Relaxed structures from a DFT study of randomly placed Al atoms on Ta sites in TaC (Fm-3m); 5.8 per 100 lattice sites, or 12% of the Ta sites

They can include metastable forms, forms that only their symmetry keeps from distorting, and reference structures, such as a clean host or a free molecule. Many lattices were held, and may come from another functional. Learned potentials proposed many of the starting structures, and made any amorphous part.

A periodic cell (12 Al, 104 C and 92 Ta atoms), relaxed in PBEsol with the lattice free:
208
Lattice="6.6344 -8.8475 6.63 -11.0586 -6.6354 0.0015 4.426 -6.6373 -11.0554" pbc="T T T"
C -2.208 -13.278 -8.858
Ta 2.206 -11.08 -8.863
C -2.211 -8.844 -8.887
Ta 0.008 -8.84 -8.867
Al 2.218 -6.642 -8.859
C -4.419 -15.532 -8.849
Ta -4.414 -13.259 -8.841
Ta 0.006 -13.272 -8.847
C -4.418 -11.056 -8.845
C 0.003 -11.056 -8.841
Ta -2.207 -11.049 -8.841
C 2.208 -8.81 -8.848
Ta 4.416 -8.848 -8.846
C 4.382 -6.643 -8.845
C 6.64 -11.064 -6.687
C 2.215 -6.635 -6.683
Ta -2.214 -17.692 -6.64
C 0.004 -17.7 -6.638
Ta -4.419 -15.488 -6.646
C -2.209 -15.475 -6.629
Ta 0.003 -15.49 -6.646
C 2.214 -15.491 -6.638
C -4.422 -13.27 -6.636
Ta -2.215 -13.259 -6.646
C 0 -13.269 -6.63
Ta 2.211 -13.272 -6.631
C 4.426 -13.283 -6.63
Ta 6.646 -13.286 -6.648
C -6.63 -11.051 -6.628
C -2.213 -11.053 -6.627
C 2.214 -11.059 -6.643
Ta 4.44 -11.071 -6.642
Ta -4.414 -11.047 -6.609
Ta -0.008 -11.043 -6.625
C -4.417 -8.841 -6.579
Ta -2.214 -8.847 -6.614
C -0.004 -8.847 -6.583
Ta 2.199 -8.84 -6.634
C 4.421 -8.849 -6.632
Ta 0.006 -6.65 -6.63
Ta 4.427 -6.626 -6.63
Ta 2.212 -4.421 -6.637
C 0.007 -19.904 -4.426
Ta 2.238 -19.909 -4.442
C -2.218 -17.701 -4.422
Ta -0.019 -17.694 -4.418
C 2.262 -17.697 -4.424
Al 4.433 -17.694 -4.429
C 6.588 -17.698 -4.435
C -4.421 -15.492 -4.425
Ta -2.219 -15.474 -4.407
C 0.002 -15.492 -4.424
Ta 2.232 -15.485 -4.427
C 4.436 -15.531 -4.423
Ta 6.639 -15.491 -4.418
C 8.849 -15.495 -4.428
Ta -4.413 -13.275 -4.42
C -2.213 -13.263 -4.37
Ta -0.013 -13.283 -4.413
C 2.209 -13.268 -4.42
Ta 4.422 -13.26 -4.425
C 6.634 -13.277 -4.43
Ta 8.844 -13.294 -4.424
C 4.424 -11.053 -4.424
Ta 6.641 -11.069 -4.418
Ta -6.626 -11.049 -4.405
C -4.419 -11.013 -4.415
Ta -2.214 -11.042 -4.419
C -0.009 -11.016 -4.42
Ta 2.197 -11.048 -4.417
C -6.587 -8.842 -4.386
Al -4.402 -8.829 -4.36
C -2.22 -8.845 -4.38
Al -0.056 -8.845 -4.384
C 2.154 -8.841 -4.429
Ta 4.432 -8.847 -4.417
Ta -2.211 -6.657 -4.419
C 0.003 -6.671 -4.423
C -4.418 -6.617 -4.422
Ta 2.213 -6.637 -4.41
C 4.424 -6.635 -4.416
Ta 0.005 -4.407 -4.408
C 2.218 -4.423 -4.427
Ta -0.005 -19.918 -2.213
Ta -2.198 -17.7 -2.211
C 0.003 -17.693 -2.216
Ta 2.205 -17.697 -2.232
Ta -4.421 -15.47 -2.207
Ta -0.003 -15.469 -2.205
C 2.207 -15.479 -2.207
Ta 4.411 -15.489 -2.211
C 6.685 -15.493 -2.209
C -2.211 -15.418 -2.209
C -4.388 -13.263 -2.214
C -0.036 -13.264 -2.21
Ta 2.219 -13.266 -2.215
C 4.424 -13.275 -2.211
Ta 6.64 -13.29 -2.21
C 8.849 -13.329 -2.213
Al -2.21 -13.214 -2.179
C -2.214 -11.068 -2.184
C 2.2 -11.057 -2.203
Ta 4.421 -11.062 -2.211
C 6.643 -11.061 -2.207
C -6.636 -11.022 -2.204
Ta -4.409 -11.043 -2.209
Ta -0.024 -11.046 -2.206
C -8.793 -8.852 -2.209
Al -6.576 -8.856 -2.24
Al -2.226 -8.887 -2.233
C -4.421 -8.847 -2.24
C -0.035 -8.848 -2.243
Ta 2.211 -8.844 -2.227
C 4.417 -8.849 -2.216
C -6.625 -6.678 -2.208
C -2.211 -6.69 -2.212
Ta -0.005 -6.65 -2.217
Ta -4.419 -6.649 -2.22
C 2.208 -6.64 -2.203
Ta 4.414 -6.643 -2.21
Ta -2.223 -4.427 -2.214
C -0.004 -4.421 -2.214
Ta 2.209 -4.431 -2.219
Ta -0.024 -2.206 -2.215
Al -2.21 -11.05 -0.062
C -6.632 -8.862 -0.053
C -2.21 -17.693 0.001
Ta 0.014 -17.692 -0.011
C -4.423 -15.478 0.007
Ta -2.21 -15.488 -0.009
C 0 -15.481 0.003
Ta 2.211 -15.481 0.018
C 4.425 -15.491 -0.001
Ta -4.405 -13.252 -0.008
Ta -0.004 -13.262 0.01
C 2.208 -13.264 0.045
Ta 4.411 -13.284 0.018
C 6.633 -13.273 0.008
C -2.211 -13.229 -0.031
Ta -6.657 -11.058 -0.006
C -4.388 -11.054 -0.001
C -0.04 -11.054 -0.007
Ta 2.216 -11.054 0.014
C 4.428 -11.057 0
Ta 6.637 -11.058 0.009
Ta -8.838 -8.854 -0.003
Ta -4.408 -8.858 -0.007
C -2.208 -8.888 -0.039
Ta -0.015 -8.858 0.021
C 2.207 -8.856 0.048
Ta 4.416 -8.835 -0.005
Ta -6.63 -6.664 -0.01
Ta 2.209 -6.657 0.006
C -8.845 -6.638 0.005
C -4.422 -6.638 -0.008
Ta -2.217 -6.632 -0.021
C -0.006 -6.647 -0.002
C 4.427 -6.636 -0.007
C -6.631 -4.382 -0.005
Ta -4.431 -4.421 -0.005
C -2.215 -4.419 -0.006
Ta 0.004 -4.436 -0.011
C 2.204 -4.431 0.049
Ta -2.208 -2.21 -0.004
C 0.003 -2.217 -0.004
Ta -2.207 -17.695 2.217
Ta -4.413 -15.482 2.221
C -2.202 -15.48 2.211
Ta 0.005 -15.483 2.215
C -4.425 -13.274 2.206
Ta -2.215 -13.258 2.218
C 0.045 -13.268 2.21
Al 2.213 -13.269 2.21
C 4.383 -13.273 2.218
C -6.681 -11.058 2.209
Ta -4.399 -11.069 2.195
C -2.199 -11.06 2.155
Ta -0.001 -11.061 2.19
C 2.205 -11.067 2.205
C 6.633 -11.052 2.213
Ta 4.408 -11.049 2.217
Ta -6.634 -8.864 2.213
C -4.428 -8.853 2.201
Ta -2.218 -8.857 2.21
C 0.05 -8.857 2.212
Al 2.24 -8.854 2.237
C 4.387 -8.847 2.246
C -2.21 -6.648 2.207
Ta 0.004 -6.647 2.21
C 2.211 -6.638 2.208
Ta 4.424 -6.636 2.2
C 0.04 -4.425 2.204
Al 2.209 -4.448 2.202
C -4.467 -15.487 4.421
Ta -2.184 -15.487 4.424
Ta -4.431 -13.28 4.418
C -2.205 -13.277 4.414
Ta 0.022 -13.252 4.404
C 2.218 -13.276 4.365
Ta -2.209 -11.07 4.435
Ta 2.213 -11.055 4.414
C 4.418 -11.01 4.424
Ta 0.003 -8.86 4.406
C 2.247 -8.849 4.38
Al 4.387 -8.846 4.402
C 4.426 -6.68 4.418
C -0.001 -11.052 4.465
Ta 6.629 -8.845 6.628

A periodic cell (12 Al, 104 C and 92 Ta atoms), relaxed in PBEsol with the lattice free:
208
Lattice="-11.0552 0.002 -6.6351 -4.4262 8.8476 8.8511 4.4227 8.8453 -8.8506" pbc="T T T"
C -6.632 8.844 -13.272
Ta -4.411 8.846 -13.286
Ta -8.837 6.616 -11.061
C -6.627 6.638 -11.056
C -8.844 8.841 -11.057
Ta -2.215 8.838 -11.066
C 0.003 8.845 -11.06
Ta -8.839 11.062 -11.052
C -6.631 11.057 -11.052
Ta -4.423 11.058 -11.06
Ta -4.414 6.632 -11.041
Ta -6.625 8.847 -11.037
C -4.42 8.848 -11.007
Ta -8.847 4.425 -8.87
C -8.845 6.637 -8.851
C 2.216 8.847 -8.852
C -6.625 4.418 -8.849
Ta -6.611 6.631 -8.843
Ta -2.218 6.641 -8.846
C -4.413 6.681 -8.842
Ta -8.86 8.844 -8.835
C -6.591 8.846 -8.836
C -2.257 8.842 -8.846
Ta -0.005 8.842 -8.842
Al -4.417 8.877 -8.791
C -4.424 11.027 -8.811
C -8.846 11.057 -8.841
Ta -6.617 11.057 -8.831
Ta -2.228 11.051 -8.844
Ta -8.826 13.269 -8.845
C -6.63 13.275 -8.803
Ta -8.845 2.207 -6.646
C -6.602 2.215 -6.639
C -8.848 4.427 -6.638
Ta -6.638 4.412 -6.64
C -4.385 4.426 -6.636
Al -2.178 4.364 -6.616
Ta -8.838 6.649 -6.642
C -6.625 6.629 -6.631
Ta -4.403 6.623 -6.632
C -2.217 6.59 -6.609
Ta -0.031 6.641 -6.632
C 2.203 6.624 -6.632
Ta -6.605 8.834 -6.624
C -0.018 8.846 -6.636
Ta 2.198 8.832 -6.641
C -8.841 8.851 -6.627
C -4.422 8.876 -6.642
Ta -2.232 8.859 -6.621
Al -4.454 11.033 -6.632
Ta -8.851 11.056 -6.635
C -6.612 11.092 -6.638
C -2.255 11.055 -6.633
Ta 0.01 11.051 -6.638
C 2.215 11.053 -6.631
Al -6.594 13.238 -6.637
C -4.453 13.234 -6.636
Ta -2.213 13.243 -6.64
C -8.796 13.268 -6.633
C -6.624 15.44 -6.636
Ta -8.825 15.476 -6.642
C -2.211 4.427 -4.457
Al -2.248 6.615 -4.469
Al -4.395 8.846 -4.477
C -4.426 11.021 -4.459
C -6.63 13.266 -4.467
Ta -11.056 2.215 -4.413
C -8.848 2.212 -4.427
Ta -6.644 2.209 -4.434
C -4.381 2.213 -4.426
C -11.064 4.434 -4.424
Ta -8.846 4.434 -4.407
C -6.618 4.426 -4.427
Ta -4.38 4.412 -4.429
Ta -0.02 4.412 -4.442
C -8.847 6.645 -4.422
C -0.051 6.631 -4.43
Ta -11.059 6.665 -4.416
Ta -6.631 6.655 -4.418
C -4.396 6.672 -4.427
C -2.249 8.805 -4.431
Ta 0 8.832 -4.424
C -11.104 8.851 -4.386
Ta -8.841 8.85 -4.421
C -6.579 8.852 -4.423
Ta -11.034 11.039 -4.409
Ta -6.624 11.045 -4.447
C -8.834 11.051 -4.424
Ta -2.244 11.069 -4.429
C -0.011 11.056 -4.425
C -11.06 13.262 -4.421
Ta -8.83 13.261 -4.417
Ta -4.436 13.275 -4.434
C -2.219 13.271 -4.431
Ta 0.003 13.277 -4.422
Ta -11.063 15.471 -4.416
C -8.846 15.483 -4.421
Ta -6.628 15.481 -4.426
C -4.418 15.485 -4.427
C -2.212 2.215 -2.274
C -2.216 6.638 -2.259
C -4.422 8.852 -2.257
C -6.634 2.216 -2.217
Ta -4.412 2.218 -2.216
Ta -0.017 2.209 -2.229
C -13.264 4.434 -2.211
Ta -11.054 4.418 -2.215
C -8.851 4.425 -2.2
Ta -6.643 4.441 -2.208
C -4.423 4.431 -2.222
Ta -2.21 4.424 -2.223
C -0.005 4.421 -2.22
Ta -8.846 6.646 -2.203
C -6.634 6.647 -2.209
Ta -4.417 6.648 -2.224
Ta -0.025 6.634 -2.231
C -11.057 6.679 -2.207
C -8.888 8.848 -2.213
Ta -2.238 8.845 -2.239
C -0.02 8.844 -2.217
C -13.236 8.854 -2.24
Al -11.085 8.852 -2.234
Ta -6.607 8.863 -2.224
C -11.052 11.015 -2.208
Ta -8.831 11.049 -2.202
Ta -4.446 11.049 -2.207
C -6.634 11.056 -2.152
C -2.227 11.05 -2.209
Ta -0.017 11.055 -2.213
Ta -6.628 13.244 -2.202
Ta -11.051 13.272 -2.211
C -8.84 13.266 -2.203
C -4.435 13.257 -2.211
Ta -2.239 13.262 -2.211
C -0.007 13.271 -2.205
C -6.636 15.468 -2.207
Ta -4.43 15.465 -2.207
C -2.215 15.485 -2.217
Ta -0.007 15.489 -2.22
C -4.429 2.213 0.002
Ta -2.22 2.217 0.009
C -0.007 2.214 -0.001
Ta -8.854 4.439 0.014
C -6.642 4.425 0.01
Ta -4.428 4.435 -0.009
C -2.214 4.43 -0.004
Ta -0.007 4.431 -0.001
C -13.268 6.641 -0.002
Ta -11.055 6.649 0.005
C -8.84 6.646 0.007
Ta -6.625 6.646 0.015
C -0.008 6.64 -0.003
C -4.426 6.651 -0.001
Ta -2.227 6.654 0.019
C -2.222 8.847 0.045
Ta -13.267 8.855 0
C -11.052 8.852 -0.044
Ta -8.82 8.859 0
C -6.633 8.886 0.034
Ta -4.435 8.86 0.033
Ta -0.019 8.852 -0.008
Ta -2.22 11.042 0.026
C -13.278 11.059 -0.006
Ta -11.066 11.054 -0.003
C -8.806 11.056 0.004
C -4.454 11.055 0.03
C -0.008 11.056 0.008
C -6.64 13.237 0.048
Ta -8.816 13.253 0.008
Ta -4.448 13.254 0.014
C -2.226 13.259 0.01
Ta -0.017 13.259 0.009
C -4.44 15.478 0.006
Ta -2.234 15.476 0.008
C -0.004 15.473 0
Al -6.597 11.057 0.099
C -4.432 4.427 2.211
Ta -2.224 4.424 2.211
Ta -8.85 6.656 2.212
C -6.642 6.691 2.212
Ta -4.43 6.656 2.209
C -2.215 6.684 2.217
Ta -15.466 8.844 2.201
C -13.263 8.846 2.21
Ta -11.069 8.871 2.222
C -8.808 8.851 2.211
Al -6.594 8.941 2.211
C -4.418 8.876 2.216
Al -2.24 8.891 2.247
Al -4.505 11.039 2.214
C -2.255 11.03 2.213
Ta -8.772 11.064 2.214
C -6.616 11.062 2.214
C -4.449 13.237 2.213
Ta -2.224 13.262 2.22
Al -6.602 11.075 4.33
Ta -6.633 6.632 4.403
C -4.427 6.649 4.419
Ta -2.215 6.659 4.418
C -11.052 8.849 4.423
Ta -8.826 8.858 4.418
C -6.639 8.885 4.388
Ta -4.447 8.863 4.399
C -4.456 11.058 4.395
Ta -2.214 11.053 4.406
C -2.219 13.258 4.415
Ta -6.637 8.863 6.642
C -4.427 8.854 6.622

A periodic cell (12 Al, 104 C and 92 Ta atoms), relaxed in PBEsol with the lattice free:
208
Lattice="-0.0006 -8.8463 8.8486 -4.4218 8.8496 8.8523 -13.2599 -2.2116 -2.2111" pbc="T T T"
C -13.259 -2.161 -0.008
Ta -11.051 -2.194 -0.019
C -8.844 -2.207 -0.047
C -13.261 -4.424 2.216
Ta -11.044 -4.433 2.218
Ta -6.648 -4.427 2.218
Ta -13.259 -2.195 2.208
C -11.05 -2.209 2.212
Ta -8.847 -2.204 2.224
C -6.637 -2.214 2.209
Ta -4.423 -2.205 2.198
C -2.206 -2.205 2.2
C -13.261 0.007 2.16
Ta -11.064 0.007 2.229
Ta -6.64 -0.002 2.201
C -4.414 0.004 2.215
Ta -2.192 0.02 2.217
Ta -13.255 2.198 2.214
C -11.058 2.206 2.217
Ta -8.854 2.192 2.217
Ta -4.426 2.212 2.218
C -8.842 -4.422 2.259
C -8.848 -0.007 2.258
Ta -13.243 -8.845 4.434
Ta -11.052 -6.645 4.446
C -8.839 -6.588 4.438
Ta -6.64 -6.625 4.43
Ta -13.272 -4.416 4.438
C -11.006 -4.425 4.434
Al -8.846 -4.406 4.429
C -6.676 -4.418 4.422
Ta -4.407 -4.423 4.436
C -2.198 -4.425 4.433
C -13.257 -2.207 4.436
Ta -11.048 -2.207 4.434
C -8.841 -2.211 4.428
Ta -6.634 -2.206 4.432
C -4.42 -2.21 4.425
Ta -2.208 -2.221 4.41
Ta -13.277 -0.003 4.449
C -11.007 -0.006 4.429
Al -8.843 -0.015 4.426
C -6.679 0.005 4.422
Ta -4.414 0.002 4.426
C -2.205 0 4.434
Ta -15.453 2.217 4.437
Ta -11.06 2.194 4.44
C -8.845 2.162 4.431
Ta -6.636 2.209 4.425
C -4.42 2.21 4.425
Ta -2.198 2.216 4.41
C -15.468 4.433 4.444
Ta -13.254 4.433 4.445
C -6.636 4.422 4.432
Ta -4.416 4.416 4.432
C -13.26 -6.63 4.464
C -15.472 0.002 4.471
C -13.255 2.208 4.472
C -8.892 -8.878 6.633
C -11.082 -6.669 6.64
Ta -8.841 -6.634 6.628
C -6.631 -6.647 6.635
Ta -4.417 -6.642 6.636
C -13.293 -4.469 6.636
Ta -11.049 -4.422 6.635
C -8.844 -4.426 6.589
Ta -6.638 -4.433 6.626
C -4.413 -4.423 6.638
Ta -13.273 -2.208 6.643
C -11.064 -2.208 6.634
Ta -8.852 -2.217 6.633
C -6.628 -2.209 6.645
Al -15.464 0.023 6.645
C -13.305 0.045 6.641
Ta -11.044 0.009 6.63
C -8.844 0.005 6.589
Ta -6.654 0.016 6.641
C -4.425 0 6.634
C -15.439 2.176 6.644
Al -13.291 2.196 6.638
C -11.109 2.214 6.64
Ta -8.836 2.218 6.638
Ta -4.407 2.211 6.645
Ta -15.462 4.433 6.639
C -13.263 4.418 6.638
Ta -11.055 4.431 6.638
C -8.844 4.426 6.631
Ta -6.641 4.407 6.636
C -4.422 4.427 6.642
Ta -8.833 6.632 6.634
C -13.232 -8.819 6.66
Al -11.082 -8.846 6.662
Al -13.251 -6.666 6.663
C -2.204 -6.676 6.652
Ta -2.195 -4.416 6.653
Ta -4.398 -2.209 6.658
C -2.211 -2.205 6.681
Ta -2.203 0.004 6.655
C -6.625 2.211 6.691
Ta -8.842 -8.852 8.816
C -6.636 -8.852 8.838
Al -13.222 -8.814 8.775
C -11.081 -8.843 8.828
Ta -4.418 -8.85 8.839
C -2.207 -8.835 8.801
C -13.258 -6.666 8.821
Ta -11.064 -6.643 8.844
C -8.847 -6.643 8.84
Ta -6.634 -6.643 8.836
Ta -2.19 -6.641 8.843
Ta -13.265 -4.417 8.829
C -11.051 -4.423 8.841
Ta -4.433 -4.413 8.842
C -2.177 -4.387 8.847
Ta -15.469 -2.214 8.849
C -13.26 -2.207 8.844
Ta -11.048 -2.207 8.834
C -8.849 -2.211 8.847
C -15.472 0.002 8.807
Ta -13.266 0.003 8.835
Ta -4.418 0.001 8.844
C -6.633 0.051 8.848
Ta -15.455 2.218 8.846
C -13.265 2.219 8.818
Ta -11.076 2.215 8.839
C -8.798 2.209 8.848
Al -6.609 2.208 8.848
C -15.468 4.432 8.847
Ta -13.269 4.441 8.825
Ta -8.833 4.415 8.845
C -6.634 4.38 8.849
Ta -4.434 4.432 8.848
Ta -11.073 6.638 8.84
C -8.843 6.635 8.846
Ta -6.622 6.661 8.842
Ta -4.425 8.845 8.847
C -4.412 -6.63 8.854
Ta -8.838 -4.429 8.856
C -6.636 -4.426 8.852
Ta -6.647 -2.212 8.859
C -4.372 -2.207 8.852
Al -2.17 -2.236 8.853
C -11.053 0.004 8.852
Ta -8.841 0.009 8.855
C -2.211 0.004 8.852
C -4.416 2.216 8.851
Ta -17.669 4.423 8.857
C -11.056 4.426 8.851
C -4.411 6.638 8.858
C -2.164 -6.632 11.047
Ta -4.401 -2.212 11.046
C -2.206 -2.211 11.026
Ta -6.632 0.007 11.048
C -6.633 2.211 11.014
C -15.461 -6.63 11.064
C -6.637 -6.634 11.053
Ta -15.466 -4.42 11.085
C -13.269 -4.428 11.065
Ta -11.064 -4.428 11.053
C -8.841 -4.427 11.071
Ta -6.628 -4.41 11.074
C -4.416 -4.423 11.061
Ta -2.19 -4.429 11.051
C -15.468 -2.204 11.072
Ta -13.257 -2.209 11.053
C -11.056 -2.213 11.117
Ta -8.854 -2.209 11.066
C -6.632 -2.203 11.061
Ta -15.474 0.004 11.067
C -13.269 0.004 11.073
Ta -11.061 -0.001 11.08
C -8.841 0.002 11.071
C -4.425 0.003 11.066
Ta -17.675 2.213 11.056
C -15.472 2.208 11.071
Ta -13.271 2.214 11.092
C -11.056 2.212 11.062
Ta -8.838 2.214 11.055
Ta -4.419 2.214 11.057
C -8.844 4.427 11.069
Ta -6.633 4.418 11.065
C -4.422 4.423 11.056
C -11.048 -4.383 13.271
Ta -8.853 -4.41 13.274
Ta -15.464 -2.2 13.296
C -13.221 -2.215 13.304
Al -11.089 -2.212 13.312
C -8.89 -2.209 13.276
Ta -6.615 -2.211 13.274
C -4.408 -2.21 13.273
C -15.466 -0.003 13.324
Ta -13.271 -0.02 13.304
C -11.057 -0.04 13.283
Ta -8.845 -0.009 13.288
C -6.632 0.002 13.322
Ta -4.423 0.009 13.299
C -8.842 2.215 13.274
Ta -6.624 2.216 13.3
C -4.416 2.219 13.277
C -15.434 -2.171 15.485
Al -13.27 -2.185 15.456
C -11.096 -2.207 15.452
C -6.631 -2.16 15.485
Ta -4.431 -2.191 15.495
Ta -11.053 -0.009 15.488
C -8.789 -0.003 15.486
Al -6.63 0.013 15.49
C -4.468 0.012 15.497
